Relaxed structures from a DFT study of these cases:
- bis(acetylacetonato)dicarbonylruthenium adsorbed on amorphous SiO2 with 4.1 OH per nm²
- the reaction O-H* + Ru(acac)2(CO)2 → O-Ru(acac)(CO)2* + Hacac (Ru(acac)2(CO)2 = bis(acetylacetonato)dicarbonylruthenium) on amorphous SiO2 with 4.1 OH per nm²
- the reaction Ru(acac)2(CO)2 → Ru(acac)2(CO)* + CO (Ru(acac)2(CO)2 = bis(acetylacetonato)dicarbonylruthenium) on amorphous SiO2 with 4.1 OH per nm²

They can include metastable forms and reference structures, such as a clean host or a free molecule. Learned potentials proposed many of the starting structures, and made any amorphous part.

A slab (C7H18O64RuSi29), relaxed in r2SCAN+rVV10 with the first 34 atoms held:
119
Lattice="12.0481 0 0 -0.1842 12.0409 0 0 0 32.5" pbc="T T F"
H 6.495 8.504 6
H 1.397 2.37 6.221
H 5.891 4.253 6.189
H 11.44 11.547 6.236
O 0.269 11.59 6.618
O 0.771 2.226 6.933
O 8.161 3.645 7.092
H 10.634 4.226 7.212
Si 6.606 3.958 7.436
Si 6.571 8.685 7.449
Si 0.771 0.764 7.654
O 7.192 10.182 7.744
H 2.94 4.14 7.884
Si 9.444 3.98 8.027
O 5.941 2.668 8.148
O 7.549 7.546 8.092
O 5.076 8.57 8.086
O 2.237 0.405 8.21
O 6.488 5.182 8.481
O 9.145 0.083 8.704
O 11.695 0.874 8.784
O 9.067 5.368 8.81
O 3.884 10.753 8.875
O 9.703 2.679 8.951
Si 7.654 6.183 8.968
Si 7.948 10.878 9
Si 3.326 0.06 9.346
Si 10.2 1.178 9.301
Si 4.285 9.267 9.312
O 8.806 9.659 9.647
O 2.968 8.441 9.835
O 6.863 11.426 10.101
O 5.329 9.28 10.562
O 2.308 11.819 10.685
Si 3.022 4.294 9.328
O 3.033 5.892 9.443
O 4.472 1.163 9.66
Si 5.369 2.512 9.67
O 4.387 3.743 9.99
O 1.81 3.605 10.159
O 7.324 6.417 10.539
Si 2.859 7.014 10.558
O 6.533 2.62 10.807
O 10.345 1.088 10.902
O 1.408 6.768 11.247
Si 9.195 9.476 11.217
O 11.728 3.264 11.541
O 10.677 10.003 11.508
O 4.134 7.024 11.572
Si 1.294 3.304 11.666
O 9.001 7.961 11.718
Si 7.103 11.491 11.703
O 9.045 3.176 11.776
Si 10.451 2.35 11.923
Si 4.958 8.398 11.907
O 7.957 0.86 12.047
Si 7.61 2.435 12.012
Si 7.655 7.086 11.967
Si 2.007 0.278 12.142
O 8.167 10.355 12.102
O 1.955 1.914 12.216
O 0.331 11.788 12.372
O 6.403 7.996 12.492
O 1.675 4.567 12.652
Si 1.169 6.119 12.715
O 5.85 11.32 12.713
O 3.961 9.249 12.846
Si 11.406 10.596 12.825
O 7.938 6.066 13.186
O 11.696 6.147 13.304
O 2.76 11.614 13.27
O 10.727 1.835 13.414
O 0.212 9.331 13.375
O 7.126 2.771 13.519
O 1.948 7.176 13.685
O 10.344 11.245 13.878
Si 3.368 10.269 13.954
Si 1.161 8.453 14.35
Si 5.949 11.285 14.362
Si 10.332 0.721 14.532
H 8.032 10.471 14.498
Si 8.23 6.485 14.74
O 8.755 0.98 14.83
Si 11.195 6.586 14.802
O 9.709 7.184 14.778
O 7.147 10.284 14.838
O 6.225 0.732 14.937
Si 7.381 1.862 14.872
O 2.285 9.48 14.883
O 4.58 10.664 14.932
H 7.038 8.385 15.069
O 7.131 7.467 15.373
O 0.15 7.731 15.405
H 11.726 4.53 15.576
O 8.297 5.151 15.669
O 11.255 0.883 15.807
O 11.148 5.271 15.773
H 9.187 4.949 15.997
H 7.476 3.712 16.077
O 7.252 2.768 16.18
H 1.649 9.355 17.431
H 7.218 10.556 17.543
H 7.943 8.931 17.562
O 0.112 11.344 17.736
Ru 11.082 0.901 17.802
C 10.099 2.49 17.873
C 11.787 10.148 17.938
C 9.314 10.544 17.944
O 9.256 11.829 17.864
O 9.566 3.5 17.959
H 0.494 8.129 18.022
C 10.445 9.737 18.013
C 7.953 9.917 18.024
H 10.265 8.676 18.117
C 0.839 9.153 18.131
H 1.24 9.289 19.14
H 7.68 9.811 19.078
C 11.21 0.925 19.662
O 11.301 0.943 20.805

A slab (C7H18O64RuSi29), relaxed in r2SCAN+rVV10 with the first 34 atoms held:
119
Lattice="12.0481 0 0 -0.1842 12.0409 0 0 0 32.5" pbc="T T F"
H 6.495 8.504 6
H 1.397 2.37 6.221
H 5.891 4.253 6.189
H 11.44 11.547 6.236
O 0.269 11.59 6.618
O 0.771 2.226 6.933
O 8.161 3.645 7.092
H 10.634 4.226 7.212
Si 6.606 3.958 7.436
Si 6.571 8.685 7.449
Si 0.771 0.764 7.654
O 7.192 10.182 7.744
H 2.94 4.14 7.884
Si 9.444 3.98 8.027
O 5.941 2.668 8.148
O 7.549 7.546 8.092
O 5.076 8.57 8.086
O 2.237 0.405 8.21
O 6.488 5.182 8.481
O 9.145 0.083 8.704
O 11.695 0.874 8.784
O 9.067 5.368 8.81
O 3.884 10.753 8.875
O 9.703 2.679 8.951
Si 7.654 6.183 8.968
Si 7.948 10.878 9
Si 3.326 0.06 9.346
Si 10.2 1.178 9.301
Si 4.285 9.267 9.312
O 8.806 9.659 9.647
O 2.968 8.441 9.835
O 6.863 11.426 10.101
O 5.329 9.28 10.562
O 2.308 11.819 10.685
Si 3.01 4.29 9.327
O 3.004 5.886 9.463
O 4.471 1.165 9.661
Si 5.364 2.516 9.67
O 4.378 3.746 9.988
O 1.799 3.576 10.139
O 7.323 6.414 10.539
Si 2.849 7.021 10.569
O 6.517 2.633 10.819
O 10.348 1.089 10.898
Si 9.199 9.474 11.216
O 1.401 6.792 11.271
O 11.721 3.271 11.546
O 10.69 9.979 11.501
O 4.129 7.031 11.579
Si 1.286 3.298 11.651
O 9.001 7.959 11.713
Si 7.11 11.493 11.707
O 9.037 3.188 11.756
Si 10.439 2.356 11.913
Si 4.963 8.4 11.911
O 7.961 0.868 12.024
Si 7.61 2.44 12.007
Si 7.66 7.081 11.967
Si 2.005 0.276 12.141
O 8.179 10.362 12.101
O 1.943 1.913 12.222
O 0.338 11.766 12.365
O 6.406 7.99 12.491
O 1.698 4.567 12.618
Si 1.183 6.117 12.732
O 5.871 11.337 12.741
Si 11.43 10.559 12.817
O 3.98 9.261 12.858
O 7.953 6.058 13.18
O 2.764 11.624 13.271
O 10.687 1.82 13.396
O 11.729 6.12 13.353
O 0.24 9.295 13.364
O 7.152 2.758 13.531
O 1.98 7.158 13.708
O 10.38 11.205 13.876
Si 3.371 10.279 13.958
Si 1.184 8.437 14.366
Si 5.95 11.302 14.392
Si 10.341 0.68 14.503
H 2.5 3.638 14.585
Si 8.261 6.474 14.734
H 8.028 10.517 14.657
O 8.747 0.877 14.791
O 9.743 7.159 14.776
Si 7.429 1.833 14.868
Si 11.229 6.562 14.856
O 2.293 9.486 14.887
O 7.121 10.286 14.893
O 4.563 10.702 14.947
O 6.22 0.757 14.97
H 7.067 8.367 15.128
O 7.147 7.431 15.37
O 0.186 7.721 15.433
H 3.858 3.01 15.546
C 2.869 3.46 15.596
O 8.358 5.126 15.649
O 11.249 0.873 15.773
O 11.159 5.263 15.838
H 11.893 4.627 15.926
H 9.272 4.953 15.928
H 7.605 3.699 16.042
H 2.944 4.433 16.088
O 7.436 2.744 16.185
C 1.9 2.604 16.342
O 0.708 3.059 16.446
H 3.351 1.102 16.665
C 2.334 1.391 16.887
Ru 11.253 2.022 17.42
C 1.621 0.531 17.719
H 3.098 11.209 17.823
H 1.487 10.458 17.855
O 0.432 0.672 18.187
C 9.79 1.135 18.177
C 2.083 11.306 18.199
O 8.9 0.583 18.631
C 11.364 3.151 18.905
H 2.084 11.283 19.289
O 11.422 3.85 19.811

A slab (C11H26O65RuSi29), relaxed in r2SCAN+rVV10 with the first 34 atoms held:
132
Lattice="12.0481 0 0 -0.1842 12.0409 0 0 0 32.5" pbc="T T F"
H 6.495 8.504 6
H 1.397 2.37 6.221
H 5.891 4.253 6.189
H 11.44 11.547 6.236
O 0.269 11.59 6.618
O 0.771 2.226 6.933
O 8.161 3.645 7.092
H 10.634 4.226 7.212
Si 6.606 3.958 7.436
Si 6.571 8.685 7.449
Si 0.771 0.764 7.654
O 7.192 10.182 7.744
H 2.94 4.14 7.884
Si 9.444 3.98 8.027
O 5.941 2.668 8.148
O 7.549 7.546 8.092
O 5.076 8.57 8.086
O 2.237 0.405 8.21
O 6.488 5.182 8.481
O 9.145 0.083 8.704
O 11.695 0.874 8.784
O 9.067 5.368 8.81
O 3.884 10.753 8.875
O 9.703 2.679 8.951
Si 7.654 6.183 8.968
Si 7.948 10.878 9
Si 3.326 0.06 9.346
Si 10.2 1.178 9.301
Si 4.285 9.267 9.312
O 8.806 9.659 9.647
O 2.968 8.441 9.835
O 6.863 11.426 10.101
O 5.329 9.28 10.562
O 2.308 11.819 10.685
Si 3.032 4.299 9.325
O 3.086 5.898 9.409
O 4.473 1.158 9.657
Si 5.367 2.506 9.665
O 4.386 3.734 9.995
O 1.813 3.644 10.171
O 7.329 6.417 10.539
Si 2.884 7.005 10.534
O 6.536 2.606 10.791
O 10.335 1.091 10.907
O 1.422 6.747 11.181
Si 9.189 9.475 11.221
O 11.719 3.263 11.522
O 10.66 10.028 11.527
O 4.145 7.014 11.564
Si 1.284 3.319 11.669
O 9.002 7.958 11.726
Si 7.094 11.484 11.706
O 9.027 3.178 11.765
Si 10.437 2.364 11.914
Si 4.963 8.393 11.907
Si 7.597 2.43 12.005
Si 7.659 7.074 11.974
Si 1.999 0.285 12.137
O 7.944 0.854 12.066
O 8.155 10.347 12.104
O 1.954 1.927 12.211
O 0.309 11.83 12.38
O 6.405 7.984 12.495
O 1.61 4.588 12.667
Si 1.133 6.154 12.656
O 5.839 11.294 12.708
O 3.958 9.23 12.847
Si 11.377 10.643 12.842
O 11.626 6.263 13.141
O 7.933 6.031 13.178
O 2.746 11.591 13.249
O 10.706 1.9 13.43
O 0.181 9.393 13.415
O 7.084 2.787 13.494
O 1.899 7.207 13.635
Si 3.354 10.251 13.949
O 10.302 11.312 13.879
Si 1.128 8.468 14.355
Si 5.936 11.26 14.359
Si 10.284 0.778 14.532
H 8.018 10.439 14.534
Si 8.212 6.405 14.749
Si 11.177 6.601 14.68
O 9.675 7.126 14.795
O 6.194 0.721 14.898
O 8.724 1.073 14.864
Si 7.306 1.89 14.859
H 11.55 4.371 14.901
O 2.273 9.469 14.881
O 7.125 10.266 14.857
O 4.558 10.657 14.927
H 1.686 0.936 15.135
H 4.139 6.108 15.116
H 7.026 8.293 15.163
O 11.295 5.134 15.437
O 7.088 7.352 15.387
O 0.095 7.715 15.359
H 3.379 1.223 15.618
O 8.297 5.032 15.617
O 11.205 0.857 15.832
C 2.338 1.335 15.913
H 3.97 3.392 15.941
H 11.696 1.668 16.107
O 7.03 2.8 16.142
H 7.356 3.717 16.06
C 1.982 2.758 16.202
C 2.973 3.723 16.202
H 9.066 4.858 16.18
C 4.001 5.998 16.196
O 0.722 2.976 16.438
C 2.826 5.103 16.468
H 4.921 5.564 16.591
H 3.841 6.981 16.632
H 2.15 0.732 16.806
O 1.784 5.675 16.905
Ru 0.042 4.719 17.393
O 10.376 3.637 17.628
H 9.014 1.344 17.705
C 11.412 6.187 18.234
H 8.135 2.634 18.495
C 9.007 1.987 18.588
C 10.262 2.803 18.594
O 10.969 7.109 18.772
O 0.958 4.06 19.038
H 8.919 1.369 19.478
C 11.205 2.585 19.606
C 0.418 3.171 19.776
H 10.936 1.839 20.34
H 2.264 2.473 20.569
C 1.274 2.749 20.935
H 0.841 1.919 21.486
H 1.408 3.598 21.608

A slab (C11H26O65RuSi29), relaxed in r2SCAN+rVV10 with the first 34 atoms held:
132
Lattice="12.0481 0 0 -0.1842 12.0409 0 0 0 32.5" pbc="T T F"
H 6.495 8.504 6
H 1.397 2.37 6.221
H 5.891 4.253 6.189
H 11.44 11.547 6.236
O 0.269 11.59 6.618
O 0.771 2.226 6.933
O 8.161 3.645 7.092
H 10.634 4.226 7.212
Si 6.606 3.958 7.436
Si 6.571 8.685 7.449
Si 0.771 0.764 7.654
O 7.192 10.182 7.744
H 2.94 4.14 7.884
Si 9.444 3.98 8.027
O 5.941 2.668 8.148
O 7.549 7.546 8.092
O 5.076 8.57 8.086
O 2.237 0.405 8.21
O 6.488 5.182 8.481
O 9.145 0.083 8.704
O 11.695 0.874 8.784
O 9.067 5.368 8.81
O 3.884 10.753 8.875
O 9.703 2.679 8.951
Si 7.654 6.183 8.968
Si 7.948 10.878 9
Si 3.326 0.06 9.346
Si 10.2 1.178 9.301
Si 4.285 9.267 9.312
O 8.806 9.659 9.647
O 2.968 8.441 9.835
O 6.863 11.426 10.101
O 5.329 9.28 10.562
O 2.308 11.819 10.685
Si 3.032 4.299 9.325
O 3.088 5.898 9.408
O 4.473 1.158 9.657
Si 5.367 2.506 9.665
O 4.386 3.733 9.996
O 1.812 3.645 10.171
O 7.33 6.417 10.54
Si 2.885 7.005 10.533
O 6.537 2.606 10.789
O 10.336 1.091 10.907
O 1.422 6.745 11.178
Si 9.188 9.475 11.222
O 11.719 3.263 11.524
O 10.659 10.029 11.528
O 4.145 7.015 11.565
Si 1.284 3.32 11.669
O 9.002 7.959 11.727
Si 7.093 11.484 11.706
O 9.027 3.179 11.766
Si 10.437 2.364 11.915
Si 4.963 8.393 11.907
Si 7.597 2.431 12.004
Si 7.659 7.074 11.974
Si 1.999 0.286 12.137
O 7.944 0.855 12.065
O 8.154 10.347 12.103
O 1.954 1.927 12.211
O 0.309 11.83 12.381
O 6.405 7.983 12.495
O 1.61 4.589 12.667
Si 1.133 6.155 12.654
O 5.839 11.295 12.708
O 3.958 9.23 12.846
Si 11.375 10.644 12.843
O 11.626 6.264 13.139
O 7.934 6.032 13.178
O 2.746 11.592 13.249
O 10.705 1.901 13.432
O 0.178 9.394 13.418
O 7.081 2.788 13.491
O 1.899 7.209 13.632
Si 3.354 10.251 13.949
O 10.3 11.313 13.879
Si 1.128 8.469 14.354
Si 5.935 11.262 14.359
Si 10.279 0.779 14.533
H 8.019 10.448 14.544
Si 8.214 6.405 14.75
Si 11.179 6.6 14.679
O 9.678 7.124 14.796
O 6.189 0.723 14.898
O 8.718 1.073 14.86
Si 7.301 1.892 14.856
H 11.547 4.368 14.895
O 2.273 9.47 14.881
O 7.125 10.27 14.859
O 4.558 10.657 14.927
H 1.686 0.915 15.145
H 4.057 6.187 15.141
H 7.028 8.294 15.162
O 11.3 5.132 15.434
O 7.091 7.354 15.387
O 0.098 7.712 15.359
O 8.298 5.032 15.618
H 3.364 1.171 15.694
O 11.194 0.857 15.837
C 2.315 1.299 15.951
H 3.972 3.334 15.992
H 11.687 1.667 16.113
O 7.026 2.805 16.137
H 7.357 3.72 16.053
C 1.972 2.728 16.23
C 2.976 3.681 16.235
H 9.063 4.859 16.187
C 4.023 5.949 16.209
O 0.713 2.964 16.448
C 2.841 5.066 16.483
H 4.959 5.45 16.459
H 2.08 0.696 16.832
H 3.938 6.882 16.763
O 1.799 5.654 16.901
Ru 0.045 4.72 17.389
O 10.366 3.66 17.633
H 9.007 1.343 17.765
C 11.433 6.2 18.223
H 8.115 2.682 18.454
C 8.978 2.036 18.61
C 10.24 2.84 18.61
O 11.003 7.128 18.761
O 0.953 4.065 19.041
H 8.859 1.468 19.529
C 11.179 2.624 19.626
C 0.4 3.193 19.789
H 10.898 1.892 20.369
H 2.206 2.386 20.57
C 1.255 2.765 20.947
H 0.775 2.002 21.554
H 1.481 3.634 21.567

A slab (H12O60Si29), relaxed in r2SCAN+rVV10 with the first 34 atoms held:
101
Lattice="12.0481 0 0 -0.1842 12.0409 0 0 0 32.5" pbc="T T F"
H 6.495 8.504 6
H 1.397 2.37 6.221
H 5.891 4.253 6.189
H 11.44 11.547 6.236
O 0.269 11.59 6.618
O 0.771 2.226 6.933
O 8.161 3.645 7.092
H 10.634 4.226 7.212
Si 6.606 3.958 7.436
Si 6.571 8.685 7.449
Si 0.771 0.764 7.654
O 7.192 10.182 7.744
H 2.94 4.14 7.884
Si 9.444 3.98 8.027
O 5.941 2.668 8.148
O 7.549 7.546 8.092
O 5.076 8.57 8.086
O 2.237 0.405 8.21
O 6.488 5.182 8.481
O 9.145 0.083 8.704
O 11.695 0.874 8.784
O 9.067 5.368 8.81
O 3.884 10.753 8.875
O 9.703 2.679 8.951
Si 7.654 6.183 8.968
Si 7.948 10.878 9
Si 3.326 0.06 9.346
Si 10.2 1.178 9.301
Si 4.285 9.267 9.312
O 8.806 9.659 9.647
O 2.968 8.441 9.835
O 6.863 11.426 10.101
O 5.329 9.28 10.562
O 2.308 11.819 10.685
Si 3.013 4.294 9.331
O 3.009 5.891 9.461
O 4.472 1.164 9.661
Si 5.366 2.515 9.669
O 4.383 3.746 9.988
O 1.805 3.596 10.161
O 7.32 6.419 10.536
Si 2.852 7.02 10.573
O 6.531 2.625 10.808
O 10.349 1.09 10.902
Si 9.2 9.471 11.213
O 1.409 6.788 11.284
O 10.69 9.986 11.492
O 11.729 3.267 11.561
O 4.136 7.028 11.576
Si 1.296 3.309 11.675
O 9 7.959 11.715
Si 7.109 11.489 11.704
O 9.046 3.175 11.783
Si 10.452 2.351 11.923
Si 4.96 8.402 11.911
O 7.96 0.862 12.042
Si 7.608 2.436 12.01
Si 7.653 7.084 11.964
Si 2.015 0.282 12.143
O 8.187 10.365 12.102
O 1.953 1.915 12.221
O 0.341 11.779 12.371
O 6.407 8 12.49
O 1.685 4.571 12.653
Si 1.178 6.122 12.749
O 5.867 11.314 12.726
O 3.964 9.257 12.847
Si 11.435 10.566 12.802
O 7.933 6.05 13.169
O 2.773 11.626 13.268
O 10.722 1.805 13.41
O 11.713 6.153 13.353
O 0.239 9.306 13.352
O 7.124 2.766 13.519
O 1.968 7.168 13.725
O 10.371 11.209 13.866
Si 3.376 10.279 13.956
Si 1.182 8.459 14.367
Si 5.958 11.276 14.378
Si 10.295 0.669 14.478
H 8.024 10.412 14.501
Si 8.236 6.464 14.723
O 9.703 7.187 14.742
O 8.746 0.954 14.82
Si 11.199 6.627 14.839
O 6.226 0.731 14.943
Si 7.378 1.858 14.87
O 2.289 9.502 14.883
O 7.141 10.265 14.861
O 4.581 10.672 14.938
H 7.03 8.34 15.138
O 7.114 7.403 15.369
O 0.158 7.77 15.428
O 8.357 5.111 15.623
O 11.215 0.75 15.805
O 11.133 5.351 15.861
H 9.25 4.957 15.967
H 7.53 3.707 16.059
O 7.309 2.763 16.182
H 11.942 5.031 16.263
H 10.923 1.315 16.521

A slab (C7H18O64RuSi29), relaxed in r2SCAN+rVV10 with the first 34 atoms held:
119
Lattice="12.0481 0 0 -0.1842 12.0409 0 0 0 32.5" pbc="T T F"
H 6.495 8.504 6
H 1.397 2.37 6.221
H 5.891 4.253 6.189
H 11.44 11.547 6.236
O 0.269 11.59 6.618
O 0.771 2.226 6.933
O 8.161 3.645 7.092
H 10.634 4.226 7.212
Si 6.606 3.958 7.436
Si 6.571 8.685 7.449
Si 0.771 0.764 7.654
O 7.192 10.182 7.744
H 2.94 4.14 7.884
Si 9.444 3.98 8.027
O 5.941 2.668 8.148
O 7.549 7.546 8.092
O 5.076 8.57 8.086
O 2.237 0.405 8.21
O 6.488 5.182 8.481
O 9.145 0.083 8.704
O 11.695 0.874 8.784
O 9.067 5.368 8.81
O 3.884 10.753 8.875
O 9.703 2.679 8.951
Si 7.654 6.183 8.968
Si 7.948 10.878 9
Si 3.326 0.06 9.346
Si 10.2 1.178 9.301
Si 4.285 9.267 9.312
O 8.806 9.659 9.647
O 2.968 8.441 9.835
O 6.863 11.426 10.101
O 5.329 9.28 10.562
O 2.308 11.819 10.685
Si 3.015 4.297 9.328
O 2.999 5.892 9.462
O 4.468 1.168 9.66
Si 5.362 2.518 9.667
O 4.388 3.756 9.984
O 1.815 3.576 10.146
O 7.336 6.408 10.544
Si 2.839 7.021 10.576
O 6.523 2.623 10.807
O 10.355 1.102 10.9
Si 9.194 9.478 11.219
O 1.398 6.783 11.286
O 11.737 3.291 11.532
O 10.677 10.004 11.517
O 4.128 7.029 11.577
O 9.041 3.202 11.729
Si 1.306 3.31 11.663
O 9.001 7.965 11.721
Si 7.109 11.501 11.702
Si 10.451 2.39 11.887
Si 4.959 8.398 11.908
O 7.972 0.872 12.033
Si 7.62 2.446 11.99
Si 7.66 7.083 11.973
Si 2.01 0.279 12.142
O 8.173 10.367 12.103
O 1.945 1.912 12.219
O 0.334 11.783 12.378
O 6.405 7.993 12.482
O 1.716 4.567 12.633
O 5.86 11.351 12.72
Si 1.179 6.109 12.756
Si 11.429 10.574 12.828
O 3.979 9.26 12.853
O 7.947 6.08 13.207
O 2.764 11.619 13.269
O 10.694 1.865 13.383
O 11.727 6.102 13.377
O 0.227 9.316 13.382
O 7.171 2.781 13.509
O 1.969 7.173 13.712
O 10.378 11.239 13.899
Si 3.372 10.274 13.958
Si 1.171 8.443 14.378
Si 5.947 11.32 14.369
Si 10.331 0.724 14.458
H 8.053 10.591 14.58
Si 8.234 6.555 14.747
O 8.771 0.943 14.83
O 9.758 7.11 14.836
O 6.231 0.773 14.939
Si 7.416 1.867 14.854
Si 11.254 6.501 14.907
O 2.292 9.489 14.886
O 7.162 10.351 14.862
O 4.581 10.695 14.933
H 7.175 8.571 15.073
O 7.2 7.633 15.324
O 0.17 7.74 15.441
O 11.308 0.891 15.736
O 8.104 5.239 15.702
H 7.527 3.752 15.931
O 11.367 5.24 15.893
H 11.536 1.791 15.998
O 7.364 2.806 16.147
H 8.506 5.345 16.58
O 11.504 3.212 17.785
Ru 11.197 5.271 17.881
C 10.989 7.119 18.057
O 9.254 4.983 18.235
H 10.717 0.295 18.26
H 6.81 4.529 18.296
O 10.825 8.232 18.26
H 0.305 0.962 18.355
C 10.791 2.418 18.478
C 11.341 1.05 18.739
C 8.79 3.875 18.731
C 9.512 2.724 18.981
H 6.891 2.973 19.143
C 7.334 3.961 19.063
H 8.983 1.92 19.474
C 11.592 5.206 19.699
H 11.328 0.859 19.814
H 7.22 4.496 20.01
O 11.921 5.191 20.799

A slab (C7H18O64RuSi29), relaxed in r2SCAN+rVV10 with the first 34 atoms held:
119
Lattice="12.0481 0 0 -0.1842 12.0409 0 0 0 32.5" pbc="T T F"
H 6.495 8.504 6
H 1.397 2.37 6.221
H 5.891 4.253 6.189
H 11.44 11.547 6.236
O 0.269 11.59 6.618
O 0.771 2.226 6.933
O 8.161 3.645 7.092
H 10.634 4.226 7.212
Si 6.606 3.958 7.436
Si 6.571 8.685 7.449
Si 0.771 0.764 7.654
O 7.192 10.182 7.744
H 2.94 4.14 7.884
Si 9.444 3.98 8.027
O 5.941 2.668 8.148
O 7.549 7.546 8.092
O 5.076 8.57 8.086
O 2.237 0.405 8.21
O 6.488 5.182 8.481
O 9.145 0.083 8.704
O 11.695 0.874 8.784
O 9.067 5.368 8.81
O 3.884 10.753 8.875
O 9.703 2.679 8.951
Si 7.654 6.183 8.968
Si 7.948 10.878 9
Si 3.326 0.06 9.346
Si 10.2 1.178 9.301
Si 4.285 9.267 9.312
O 8.806 9.659 9.647
O 2.968 8.441 9.835
O 6.863 11.426 10.101
O 5.329 9.28 10.562
O 2.308 11.819 10.685
Si 3.013 4.299 9.327
O 3.004 5.894 9.459
O 4.469 1.166 9.659
Si 5.356 2.518 9.662
O 4.387 3.756 9.985
O 1.814 3.574 10.14
O 7.322 6.409 10.539
Si 2.84 7.02 10.575
O 6.522 2.617 10.799
O 10.343 1.105 10.901
Si 9.19 9.476 11.223
O 1.4 6.779 11.283
O 11.741 3.292 11.526
O 10.662 10.013 11.542
O 4.13 7.029 11.575
O 9.034 3.207 11.712
Si 1.312 3.313 11.662
O 8.989 7.962 11.718
Si 7.103 11.499 11.701
Si 10.45 2.4 11.879
Si 4.957 8.398 11.911
Si 7.618 2.452 11.975
Si 7.651 7.074 11.968
Si 2.004 0.279 12.142
O 7.952 0.873 12.066
O 8.166 10.366 12.108
O 1.949 1.912 12.214
O 0.324 11.794 12.377
O 6.403 7.987 12.493
O 1.738 4.569 12.623
O 5.85 11.331 12.711
Si 1.191 6.109 12.759
O 3.982 9.259 12.86
Si 11.415 10.596 12.851
O 7.935 6.037 13.177
O 2.757 11.613 13.266
O 10.665 1.887 13.377
O 11.748 6.078 13.383
O 0.207 9.342 13.415
O 7.157 2.81 13.495
O 1.969 7.195 13.701
O 10.368 11.289 13.916
Si 3.359 10.269 13.963
Si 1.154 8.443 14.392
Si 5.943 11.284 14.356
Si 10.335 0.772 14.486
H 8.016 10.429 14.454
Si 8.3 6.484 14.709
O 9.766 7.161 14.708
Si 7.386 1.877 14.812
O 6.244 0.75 14.911
O 8.783 1.053 14.911
Si 11.246 6.489 14.907
O 2.284 9.488 14.893
O 7.145 10.303 14.852
O 4.569 10.698 14.937
H 7.103 8.376 15.139
O 7.201 7.442 15.38
O 0.162 7.725 15.445
O 11.317 0.96 15.748
H 7.821 4.406 15.744
O 8.445 5.17 15.687
O 11.234 5.241 15.886
O 7.186 2.935 16.035
H 11.224 1.812 16.202
H 7.354 2.653 16.949
O 9.995 3.123 17.378
Ru 9.848 5.257 17.388
H 9.494 0.371 17.516
C 9.736 7.095 17.579
O 9.656 8.215 17.804
C 9.367 2.387 18.214
H 10.919 0.923 18.364
C 9.832 0.968 18.366
O 8.169 5.12 18.574
C 11.057 5.265 18.753
C 8.239 2.772 18.958
C 7.681 4.058 19.061
H 5.588 4.393 19.059
H 9.443 0.522 19.279
H 7.775 2 19.556
O 11.823 5.261 19.607
C 6.385 4.242 19.793
H 6.132 3.381 20.407
H 6.433 5.142 20.404
